Relaxed point defects in InSiAsO6 (P-31c)

Each is one defect in a periodic cell, named by the atoms that it adds and removes. Nearby atoms may have rearranged, and its site needn't be the most stable one. Unless it was free, the lattice is the bulk crystal's, which may come from another functional.

One O vacancy (As14In14O83Si14), relaxed in r2SCAN:
125
Lattice="2.3731 -4.1104 -9.1875 0 -8.2208 9.1875 -11.8657 12.3312 -9.1875" pbc="T T T"
O -8.586 6.715 -15.087
In -7.111 4.016 -13.841
In -9.511 8.146 -13.74
O -7.987 2.573 -12.453
O -5.376 4.125 -12.492
O -8.025 5.573 -12.473
O -10.401 9.716 -12.489
Si -7.128 1.36 -11.479
As -9.503 2.74 -11.456
As -4.757 2.735 -11.496
Si -9.494 5.466 -11.471
O -1.787 0.023 -10.501
O -8.596 1.5 -10.471
O -3.861 1.495 -10.506
O -6.274 2.57 -10.491
O -6.212 5.602 -10.509
O -8.652 6.684 -10.509
O -11.02 10.792 -10.499
O -8.901 4.128 -10.441
In -9.489 0.003 -9.183
In -4.746 -0.022 -9.198
In -7.087 4.093 -9.188
In -9.506 8.221 -9.192
O -7.916 5.618 -7.979
O -0.602 -4.108 -7.894
O -3.214 -2.592 -7.883
O -5.646 -1.532 -7.894
O -0.884 -1.471 -7.882
O -7.726 -0.038 -7.883
O -3 -0.036 -7.885
O -5.587 1.528 -7.903
O -3.275 2.601 -7.89
O -5.345 4.074 -7.887
O -10.455 6.812 -7.914
O -10.362 9.759 -7.889
O -8.038 2.591 -7.82
As -9.595 5.344 -7.095
As -4.75 -2.777 -6.902
As 0.004 -2.714 -6.897
Si -7.115 -1.399 -6.895
Si -2.386 -1.37 -6.889
As -7.067 1.331 -6.893
As -2.378 1.369 -6.89
Si -4.734 2.744 -6.893
Si -7.167 6.795 -6.932
Si -9.395 2.603 -6.68
O -8.648 6.609 -6.006
O -1.474 -5.594 -5.905
O -4.161 -4.178 -5.908
O 0.632 -4.107 -5.908
O -6.276 -2.616 -5.915
O -1.513 -2.566 -5.909
O -3.85 -1.53 -5.903
O -6.455 -0.065 -5.918
O -1.767 -0.029 -5.897
O -3.897 1.526 -5.905
O -6.201 2.581 -5.902
O -6.275 5.62 -5.921
O -11.067 5.665 -5.902
O -11.277 8.211 -5.883
O -8.585 1.409 -5.824
O -8.861 3.977 -5.849
In -2.398 -4.111 -4.612
In -4.733 -0.018 -4.594
In -7.131 4.11 -4.605
O 1.738 -8.203 -3.259
O -0.913 -6.728 -3.285
O -3.237 -5.653 -3.303
O 1.499 -5.674 -3.279
O -0.634 -4.089 -3.303
O -3.276 -2.608 -3.302
O -5.601 -1.543 -3.305
O -0.853 -1.521 -3.297
O -7.743 0.005 -3.298
O -2.996 0.032 -3.283
O -5.654 1.487 -3.298
O -7.976 2.566 -3.286
O -3.23 2.581 -3.278
O -10.127 4.136 -3.278
O -5.383 4.128 -3.3
O -8.038 5.615 -3.294
Si -2.394 -6.857 -2.311
As -0.024 -5.482 -2.294
Si -4.751 -2.746 -2.316
Si -0.008 -2.741 -2.313
As -7.125 -1.397 -2.311
As -2.373 -1.371 -2.302
Si -7.13 1.348 -2.305
Si -2.388 1.371 -2.279
As -9.498 2.729 -2.303
As -4.765 2.727 -2.312
O 0.836 -9.75 -1.269
O 0.886 -6.721 -1.292
O -1.542 -5.648 -1.309
O -4.129 -4.088 -1.322
O 0.604 -4.085 -1.321
O -1.478 -2.609 -1.317
O -3.896 -1.539 -1.318
O -6.504 0.01 -1.321
O -1.758 0.028 -1.296
O -8.603 1.486 -1.314
O -3.86 1.502 -1.301
O -6.277 2.56 -1.314
O -8.876 4.128 -1.306
In -0.068 -8.194 -0.034
In -2.387 -4.102 -0.001
In -4.758 -0.017 -0.008
O 1.562 -10.71 1.337
O -0.863 -6.686 1.296
O -0.669 -4.111 1.325
O -3.222 -2.559 1.305
O -5.635 -1.504 1.302
O -0.901 -1.476 1.309
O -7.739 -0.045 1.277
Si -0.002 -5.463 2.302
As -4.746 -2.732 2.293
As -0.011 -2.729 2.299
Si -2.375 -1.346 2.295
O 0.912 -9.68 3.283
O -1.496 -5.606 3.282
O -4.118 -4.133 3.286
O -1.526 -2.542 3.3
In -0.003 -8.163 4.594
In -2.37 -4.106 4.59
O -0.916 -6.707 5.931
